Relaxed structures: amorphous Ge30In20Sb12Te38

A learned potential made each cell by melting and quenching, and DFT then relaxed it at 0 K.

A cell of the glass, with its volume free (Ge30In20Sb12Te38), relaxed in r2SCAN+rVV10:
100
Lattice="14.493 0 0 0 14.493 0 0 0 14.493" pbc="T T T"
In 9.969 9.74 0.007
Te 5.935 4.871 0.573
Te 10.098 5.525 0.628
Ge 4.538 2.641 0.676
Te 13.224 9.303 0.738
Te 2.725 10.114 0.656
Ge 10.008 12.331 0.902
Te 12.51 13.214 1.22
In 1.176 7.714 1.254
Ge 5.088 8.747 1.253
In 11.697 1.858 1.509
Ge 2.344 3.359 1.454
Te 0.909 1.169 1.829
Ge 10.223 7.88 1.936
Te 6.284 11.094 1.905
In 3.169 13.715 1.918
Te 5.68 0.893 2.2
Te 13.579 4.766 2.245
In 8.194 3.511 2.271
Ge 1.729 5.378 2.802
Ge 1.912 11.488 2.843
Te 8.912 13.908 2.759
Te 7.826 7.337 2.935
Ge 13.633 10.89 2.88
In 12.15 7.066 3.565
Te 4.273 8.313 3.898
Te 10.909 10.543 4.04
Te 5.068 4.66 4.092
Te 0.083 8.399 4.293
Ge 3.996 11.027 4.285
In 8.067 11.407 4.275
In 11.432 13.438 4.258
In 14.464 1.148 4.562
Te 11.75 1.88 4.576
Ge 8.124 5.259 4.784
Ge 6.787 8.889 4.918
In 5.556 2.009 5.015
Te 4.11 14.049 5.431
Sb 1.164 5.21 5.473
Te 14.071 12.999 5.45
Te 8.288 1.696 5.576
Te 10.883 5.56 5.607
Ge 6.496 12.872 6.113
Sb 3.863 5.874 6.377
Ge 3.249 10.436 6.746
Te 1.108 2.495 6.769
Te 7.168 6.99 6.797
Ge 9.865 7.8 6.909
In 14.342 8.585 7.116
Te 9.937 12.97 7.481
Ge 7.741 0.008 7.571
Te 5.791 10.855 7.731
In 2.68 0.326 7.846
Sb 4.568 3.442 7.871
Te 12.164 10.171 7.992
Te 13.498 6.016 8.163
Sb 2.418 8.296 8.231
In 12.807 14.187 8.153
Te 1.774 12.119 8.278
Te 11.83 2.602 8.482
Te 7.171 4.101 8.868
Sb 9.955 6.587 9.415
Te 4.799 0.224 9.686
Ge 7.653 1.479 9.748
In 9.233 11.264 9.808
Ge 3.121 4.313 9.945
Te 5.325 7.967 9.944
Ge 0.77 5.177 9.984
In 4.208 11.981 9.957
Sb 12.275 8.124 10.088
In 13.696 11.898 10.126
Ge 10.165 1.72 10.319
In 8.214 8.673 10.362
Te 0.954 0.873 10.71
In 13.604 3.179 10.712
Sb 1.353 9.397 10.704
Ge 4.501 5.823 11.347
Te 11.512 14.081 11.402
Te 7.692 13.083 11.468
Ge 0.974 6.948 11.676
Ge 2.647 2.654 11.761
Sb 4.061 9.793 11.811
Te 11.263 10.401 11.983
Ge 6.874 1.999 12.166
Sb 6.754 4.718 12.29
Sb 10.31 3.364 12.39
Ge 9.167 6.296 12.632
Te 13.097 6.699 12.819
Ge 13.691 0.253 12.931
Ge 4.522 1.547 12.947
Ge 12.656 2.583 13.223
Te 7.594 8.6 13.221
In 14.15 11.585 13.335
Ge 9.509 13.757 13.303
Sb 2.903 6.478 13.457
Te 3.722 13.59 13.461
Ge 1.749 4.073 13.658
Ge 13.868 4.53 14.05
Sb 8.717 1.703 14.165
In 6.605 13.314 14.461

A cell of the glass, with its volume free (Ge30In20Sb12Te38), relaxed in r2SCAN+rVV10:
100
Lattice="14.5348 0 0 0 14.5348 0 0 0 14.5348" pbc="T T T"
Ge 7.155 10.642 0.043
Ge 4.849 3.278 0.289
Ge 2.304 6.116 0.272
Ge 13.091 5.323 0.505
Ge 12.015 1.198 0.564
Te 3.747 13.336 0.765
In 0.058 0.602 0.857
Ge 5.332 0.903 0.866
In 10.626 13.447 1.174
Te 10.699 6.259 1.298
In 1.313 10.592 1.534
Te 6.518 6.571 1.835
In 11.198 9.398 1.809
Sb 1.63 2.633 2.208
In 8.328 4.186 2.288
Te 14.323 8.325 2.296
Ge 0.44 12.957 2.263
Ge 4.681 4.64 2.409
Te 3.823 9.378 2.36
Te 8.153 9.845 2.385
Ge 13.952 4.085 2.518
Ge 2.295 7.164 2.51
Te 11.691 2.693 2.771
Ge 5.929 0.931 3.243
Te 8.497 0.181 3.447
Te 12.491 12.639 3.487
Ge 6.011 3.258 4.146
In 11.188 6.394 4.204
In 1.972 13.678 4.261
In 8.218 11.965 4.383
Ge 2.995 5.833 4.502
In 5.567 6.941 4.545
In 12.648 0.702 4.643
Te 13.869 5.519 4.7
Ge 4.531 14.134 4.729
Te 5.374 11.732 4.835
In 13.643 9.983 4.927
Te 10.516 9.045 5.044
Te 8.77 5.39 5.298
Te 0.683 1.406 5.543
In 8.294 2.424 5.593
Te 2.429 8.333 5.677
Te 3.992 3.144 6.043
Te 1.377 11.676 6.234
Te 11.146 2.17 6.511
Sb 6.45 8.794 6.556
Ge 4.917 0.779 6.895
Ge 8.884 7.687 7.049
Sb 8.797 11.725 7.237
Sb 11.437 12.724 7.255
In 14.416 4.081 7.561
Te 13.235 8.731 7.648
In 4.2 11.19 7.73
Sb 7.446 0.778 7.781
In 0.865 13.963 7.801
Ge 5.431 4.554 7.909
Sb 1.116 7.302 7.903
Ge 5 7.12 8.085
Te 11.542 5.262 8.19
Ge 11.06 0.495 8.612
Te 3.491 14.358 8.841
Ge 8.735 5.417 8.979
Sb 9.626 9.465 9.179
Te 13.599 1.18 9.3
Ge 7.852 2.916 9.407
In 12.363 10.994 9.401
Te 3.118 8.553 9.551
Te 3.825 3.669 9.946
Te 0.543 11.953 10.04
In 7.617 13.088 9.961
In 11.354 7.332 10.148
Te 6.403 6.745 10.347
Ge 11.642 3.742 10.722
Ge 7.512 9.108 10.812
Sb 9.797 1.62 10.853
Te 5.637 10.9 11.003
In 2.874 6.148 11.113
Ge 13.695 13.849 11.234
Ge 6.158 3.041 11.263
Te 0.119 5.678 11.274
Te 9.744 5.455 11.62
Te 5.733 0.387 11.732
Te 12.737 9.243 11.754
Sb 9.813 12.103 11.808
Ge 11.567 14.04 12.544
Te 1.046 0.606 12.631
Sb 3.026 13.05 12.581
Te 8.307 8.597 13.255
Te 1.881 10.4 13.253
Te 12.671 3.218 13.447
Ge 6.67 4.338 13.398
Te 4.417 6.817 13.385
Ge 10.969 10.231 13.524
Sb 0.056 7.212 13.741
Ge 7.198 0.271 13.945
Te 8.644 2.474 13.854
In 4.615 9.737 14.016
Sb 2.29 3.554 14.085
Te 12.863 12.17 14.114
Ge 8.543 12.697 14.091

A cell of the glass, with its volume free (Ge30In20Sb12Te38), relaxed in r2SCAN+rVV10:
100
Lattice="14.4916 0 0 0 14.4916 0 0 0 14.4916" pbc="T T T"
Ge 3.044 6.801 0.602
Sb 8.864 1.358 0.696
Te 5.727 7.499 0.728
Te 3.149 10.939 0.748
Ge 12.093 8.939 1.229
Ge 7.166 12.047 1.352
Ge 11.274 12.969 1.361
In 8.468 5.449 1.52
Te 3.451 4.288 1.56
Te 13.362 11.315 1.619
Sb 6.63 2.929 1.653
Te 14.447 7.747 1.667
Ge 9.467 11.235 1.757
Sb 4.582 0.904 2.113
In 11.29 2.57 2.161
Te 14.207 2.921 2.508
Te 1.443 13.758 2.514
Ge 5.961 13.281 3.091
In 5.679 8.939 3.34
Ge 10.544 9.475 3.353
Te 8.396 7.775 3.538
Ge 1.155 9.246 3.549
Te 11.68 14.371 3.623
Ge 14.258 0.664 3.918
Ge 7.574 2.394 4.048
Te 3.143 7.642 4.043
In 2.41 11.615 4.075
Te 8.2 14.277 4.131
Te 9.688 3.968 4.239
In 2.627 4.713 4.391
Sb 12.345 6.886 4.567
Sb 5.161 11.371 4.82
In 14.33 4.815 4.975
Te 12.79 11.008 5.328
Ge 14.147 8.71 5.407
Te 5.338 5.295 5.487
Te 8.619 10.604 5.817
Ge 5.992 2.804 5.897
Sb 3.435 2.033 6.393
Sb 8.488 6.396 6.42
Sb 0.254 0.798 6.623
Te 13.049 2.974 6.739
In 8.885 13.306 6.947
Te 1.942 11.832 6.978
Te 9.833 1.649 7.113
Sb 11.218 6.888 7.213
Te 5.065 8.915 7.27
In 3.9 13.834 7.347
In 11.137 9.823 7.384
Ge 1.133 8.661 7.474
Ge 7.624 8.791 7.523
In 13.518 12.808 7.573
Te 0.982 5.933 7.71
Ge 7.486 2.663 7.83
In 4.846 6.127 8.471
Te 6.531 13.169 8.541
Ge 3.548 3.519 8.843
Te 10.829 12.354 8.873
Te 7.642 4.992 9.027
Te 13.554 9.151 9.119
Ge 6.796 1.082 9.561
Sb 11.103 1.403 9.673
Sb 11.047 4.381 9.875
In 13.802 5.199 9.884
Ge 8.27 9.09 9.999
Ge 14.432 11.49 10.047
In 2.618 7.621 10.057
Te 3.112 14.135 10.096
In 0.035 0.288 10.206
Ge 4.578 1.779 10.333
Te 1.313 3.125 10.369
Te 10.348 7.554 10.676
Te 6.218 7.735 10.933
Ge 8.775 0.997 10.985
Te 2.315 10.612 11.151
Ge 8.363 11.171 11.621
Te 5.72 11.279 11.816
Te 14.44 7.04 12.023
Te 12.469 11.326 12.02
Ge 8.98 13.474 12.316
Ge 10.855 3.82 12.508
Te 3.524 5.791 12.532
Ge 4.732 2.201 12.731
Ge 8.729 2.618 12.848
Te 6.569 4.116 12.794
Te 12.678 1.938 12.945
In 11.972 8.315 13.018
In 3.391 12.896 13.032
In 8.285 6.883 13.068
Sb 2.324 3.343 13.33
Te 0.686 13.925 13.299
In 11.409 13.906 13.332
Ge 1.576 9.362 13.593
Ge 0.013 11.381 13.7
Te 9.181 9.888 13.863
Ge 5.087 0.18 14.057
Ge 7.401 13.806 14.156
In 14.478 5.152 14.423
In 5.838 10.227 14.437
Te 11.358 5.505 14.469

A cell of the glass, with its volume free (Ge30In20Sb12Te38), relaxed in r2SCAN+rVV10:
100
Lattice="14.5126 0 0 0 14.5126 0 0 0 14.5126" pbc="T T T"
Ge 1.842 4.823 0.107
Te 9.295 4.789 0.098
In 5.737 2.581 0.698
Te 5.46 9.961 0.84
In 0.761 13.327 0.982
Te 11.638 7.431 1.146
Te 8.754 0.535 1.25
Te 12.656 11.501 1.298
Sb 2.517 2.588 1.436
In 2.877 8.272 1.426
Ge 13.952 8.649 1.624
Te 12.099 2.036 1.981
Te 0.436 5.963 2.019
Ge 10.377 9.682 1.97
Te 8.289 7.668 2.543
Te 2.177 11.115 2.596
Te 4.879 6.001 2.73
In 0.047 3.084 2.851
In 9.334 3.444 2.887
Ge 6.772 9.694 3.129
In 11.189 13.704 3.056
Sb 4.246 13.339 3.185
Te 8.311 11.881 3.297
Ge 3.651 3.809 3.526
In 6.859 0.208 3.778
Te 0.552 0.18 4.001
Sb 2.428 7.313 4.371
Ge 5.541 2.522 4.518
Te 11.24 5.333 4.788
Sb 0.377 11.484 4.76
Sb 7.104 4.603 4.977
In 9.604 7.563 5.087
Te 9.467 1.068 5.225
Te 11.168 9.905 5.156
Ge 2.921 0.06 5.318
Ge 4.625 11.748 5.311
Ge 2.323 4.805 5.379
Ge 5.798 9.586 5.398
Te 14.367 4.035 5.564
Te 0.042 8.633 5.566
Ge 9.084 11.391 5.8
Ge 4.392 7.719 6.119
In 13.949 1.241 6.433
Ge 4.33 1.925 6.609
Te 6.373 13.26 6.573
Ge 8.432 3.105 6.766
Sb 2.417 12.327 6.786
Te 12.535 13.042 6.757
Ge 9.93 13.482 6.918
Ge 7.402 10.204 7.216
Ge 3.436 4.117 7.442
Sb 5.632 5.679 7.351
Sb 10.494 4.708 7.489
Te 8.505 7.704 7.753
Ge 12.313 10.371 7.885
Te 11.703 2.201 8.072
In 0.862 8.286 8.263
Te 3.635 9.027 8.327
Te 1.264 1.189 8.588
Ge 7.768 1.921 8.84
Ge 5.331 1.294 8.857
Te 13.944 6.004 8.945
Ge 10.989 8.202 8.987
Ge 0.429 12.762 9.132
Sb 4.615 13.216 9.135
In 9.653 0.03 9.447
Te 10.221 10.805 9.68
In 7.019 11.541 9.746
Sb 2.078 3.915 9.819
In 5.234 7.086 9.998
Te 14.355 10.202 10.094
Ge 13.516 1.914 10.169
Te 12.513 13.836 10.451
Ge 4.426 2.804 10.613
Te 8.332 3.838 10.61
Sb 2.215 13.715 10.97
Ge 5.934 4.729 11.102
Te 2.643 6.533 11.25
In 2.69 9.724 11.487
Te 10.788 7.231 11.58
Te 6.13 9.349 11.551
Te 7.931 13.689 11.646
In 13.661 6.617 11.772
Te 10.991 2.066 12.316
In 11.336 9.95 12.379
Te 4.307 1.405 12.8
Sb 14.455 4.078 12.887
Ge 12.511 14.475 13.144
In 1.069 1.053 13.162
Ge 13.585 11.246 13.201
Te 2.8 12.11 13.285
Ge 8.427 2.415 13.516
Te 0.303 8.792 13.511
Te 5.863 5.316 13.696
In 10.006 13.435 13.655
Ge 3.497 6.529 13.774
Ge 7.346 8.478 13.893
Te 9.114 10.619 14.134
In 5.681 13.21 14.229
In 12.013 3.928 14.352

A cell of the glass, with its volume free (Ge30In20Sb12Te38), relaxed in r2SCAN+rVV10:
100
Lattice="14.4663 0 0 0 14.4663 0 0 0 14.4663" pbc="T T T"
Ge 4.524 13.877 0.539
Te 12.114 3.043 0.98
Sb 9.557 9.883 0.975
Te 6.665 6.48 1.104
Sb 6.557 12.225 1.131
Sb 2.067 13.006 1.081
Ge 12.153 9.269 1.176
Ge 14.29 6.098 1.281
Te 1.458 8.211 1.396
In 12.42 0.303 1.58
Ge 4.853 10.276 1.705
In 7.712 0.989 1.86
Te 4.659 1.66 1.905
In 1.78 1.96 1.945
Ge 12.218 7.024 2.309
Ge 6.251 8.529 2.744
Sb 3.642 5.739 2.917
Ge 2.894 11.24 2.927
Te 12.737 11.171 2.87
Te 10.092 13.889 3.004
Te 1.038 4.542 3.108
Te 8.177 3.618 3.166
In 10.83 4.806 3.17
Ge 8.491 9.345 3.389
Te 14.442 0.335 3.667
Ge 6.763 13.282 3.716
In 0.647 9.853 3.788
Sb 5.1 3.755 4.514
Te 4.008 13.121 4.492
Te 13.487 7.503 4.701
Ge 12.912 4.307 4.818
Te 9.2 7.183 4.754
Ge 7.846 11.233 4.914
Sb 2.743 7.499 5.013
Ge 5.348 7.962 4.962
Ge 12.746 1.829 5.204
Ge 10.542 0.667 5.274
Ge 8.743 2.435 5.628
Te 6.544 1.017 6.03
Te 2.519 3.343 6.036
Ge 6.06 10.007 6.129
Te 13.188 12.218 6.335
Sb 6.095 5.805 6.368
Ge 11.353 7.816 6.419
Sb 10.018 10.841 6.388
Ge 4.189 11.533 6.619
Te 1.843 10.387 6.669
Ge 3.423 5.702 6.909
Ge 10.83 13.338 7.018
Te 11.638 5.09 7.095
In 8.675 4.502 7.488
In 0.762 13.78 7.531
Sb 3.242 0.746 7.795
Te 13.316 1.503 7.764
In 0.081 4.344 7.984
Ge 7.183 13.65 8.112
Te 13.487 8.618 8.48
Te 6.622 9.043 8.501
Te 5.914 3.334 8.736
Ge 12.656 11.202 8.892
Sb 4.615 12.884 8.927
In 9.128 10.501 9.07
Te 9.713 2.13 9.229
Te 2.421 6.012 9.298
In 1.778 8.906 9.49
Ge 7.301 1.21 9.63
In 11.091 13.985 9.665
Te 9.424 6.37 9.793
Te 1.736 1.861 9.95
Te 0.601 12.078 9.888
In 4.341 10.14 10.11
Te 8.553 12.804 10.645
Te 13.33 4.44 10.946
In 12.198 7.255 10.898
Ge 5.085 4.214 11.086
Te 5.256 6.908 11.13
Te 10.562 9.682 11.491
Ge 12.787 0.211 11.698
In 7.963 8.077 11.744
Ge 0.845 14.208 11.674
In 9.661 4.266 11.774
Ge 7.013 1.196 12.134
Te 0.397 7.907 12.054
In 3.35 2.429 12.312
Te 6.035 10.469 12.434
Sb 4.683 14.344 12.387
In 11.655 2.494 12.614
Te 7.008 3.765 12.916
Sb 2.017 11.428 13.2
In 0.339 5.162 13.285
In 9.558 12.167 13.376
Te 9.109 0.71 13.625
Te 0.817 2.142 13.709
Ge 4.613 7.146 13.689
Te 12.527 12.981 13.748
Te 10.838 6.202 13.842
Te 3.171 4.99 14.006
Ge 3.967 9.58 13.966
In 14.255 9.822 14.058
Ge 8.745 7.638 14.218

A cell of the glass, with its volume free (Ge30In20Sb12Te38), relaxed in r2SCAN+rVV10:
100
Lattice="14.4942 0 0 0 14.4942 0 0 0 14.4942" pbc="T T T"
Te 5.072 8.964 0.133
In 8.965 1.089 0.187
Ge 2.104 3.483 0.207
Ge 11.319 6.199 0.302
Sb 13.996 6.4 0.687
In 2.557 10.189 0.783
Te 9.432 10.106 0.922
Ge 1.233 13.966 0.894
Ge 2.705 5.765 1.125
Te 7.711 6.023 1.24
Ge 3.278 12.687 1.28
Te 11.456 13.729 1.557
In 6.77 11.242 1.719
Ge 1.196 1.761 1.804
In 5.111 4.744 1.818
Ge 13.851 12.631 1.934
Ge 13.363 2.57 2.13
Ge 10.089 5.218 2.307
Ge 13.032 10.311 2.515
Te 5.066 1.99 2.715
Ge 13.908 4.876 2.837
Te 8.106 13.807 2.858
Te 1.027 9.358 3.013
Te 9.311 2.602 3.08
In 10.169 11.522 3.457
Ge 2.656 2.332 3.707
Sb 1.987 4.961 3.676
Te 3.617 12.226 3.86
Ge 11.732 1.994 3.955
Te 10.227 7.283 4.125
In 4.18 8.927 4.13
Te 7.129 9.66 4.143
Te 14.454 13.76 4.321
Te 5.938 5.892 4.394
Ge 6.793 3.306 5.097
Sb 12.642 6.064 5.062
Sb 11.717 14.114 5.24
Ge 7.151 13.644 5.271
In 1.369 7.409 5.538
Te 12.96 9.93 5.717
Ge 4.717 13.84 5.661
In 0.95 11.41 5.866
Ge 3.107 1.271 5.962
Sb 11.688 3.542 6.146
Ge 8.127 7.172 6.125
Ge 7.237 11.33 6.205
Ge 3.994 5.84 6.296
Te 0.009 2.899 6.439
In 10.02 10.727 6.371
Te 8.588 0.728 6.834
Te 8.751 4.608 6.788
Te 4.652 3.213 6.994
Te 3.263 9.977 6.993
Ge 5.065 11.997 7.464
In 13.089 0.427 7.634
In 12.56 7.763 7.688
Te 9.686 8.426 8.122
Te 5.719 6.768 8.293
Te 0.63 13.012 8.37
In 2.175 0.923 8.506
Te 10.94 12.515 8.503
Te 1.196 6.601 8.58
Ge 14.452 4.293 8.747
Ge 8.311 13.213 8.715
In 6.841 9.984 8.935
In 7.026 4.261 9.042
Te 12.017 5.261 9.391
Ge 10.066 2.029 9.466
Te 13.643 9.622 9.692
In 3.519 8.035 9.848
Te 4.587 14.447 9.997
Te 12.574 1.304 10.239
In 6.56 1.987 10.605
Sb 1.065 2.705 10.564
Sb 11.122 10.427 10.626
Sb 3.704 4.003 10.722
Te 8.613 5.886 10.847
Te 3.633 10.892 10.829
Te 8.774 0.188 11.01
Ge 10.397 3.904 11.126
In 13.912 6.91 11.362
Ge 0.908 11.343 11.503
Te 7.69 11.072 11.771
Te 3.972 6.387 12.345
Ge 3.711 0.123 12.549
Te 12.137 12.206 12.638
Te 11.114 7.981 12.676
Te 1.086 14.027 12.75
Ge 5.292 11.052 12.914
Ge 3.661 2.568 12.98
In 6.746 5.577 12.994
Sb 14.489 4.262 13.205
In 8.099 8.453 13.248
Te 0.956 9.237 13.191
Te 6.306 2.704 13.458
Sb 10.489 3.798 13.788
Sb 12.766 2.114 14.034
Ge 9.772 12.475 14.082
In 12.76 9.771 14.304
Sb 5.45 13.333 14.38
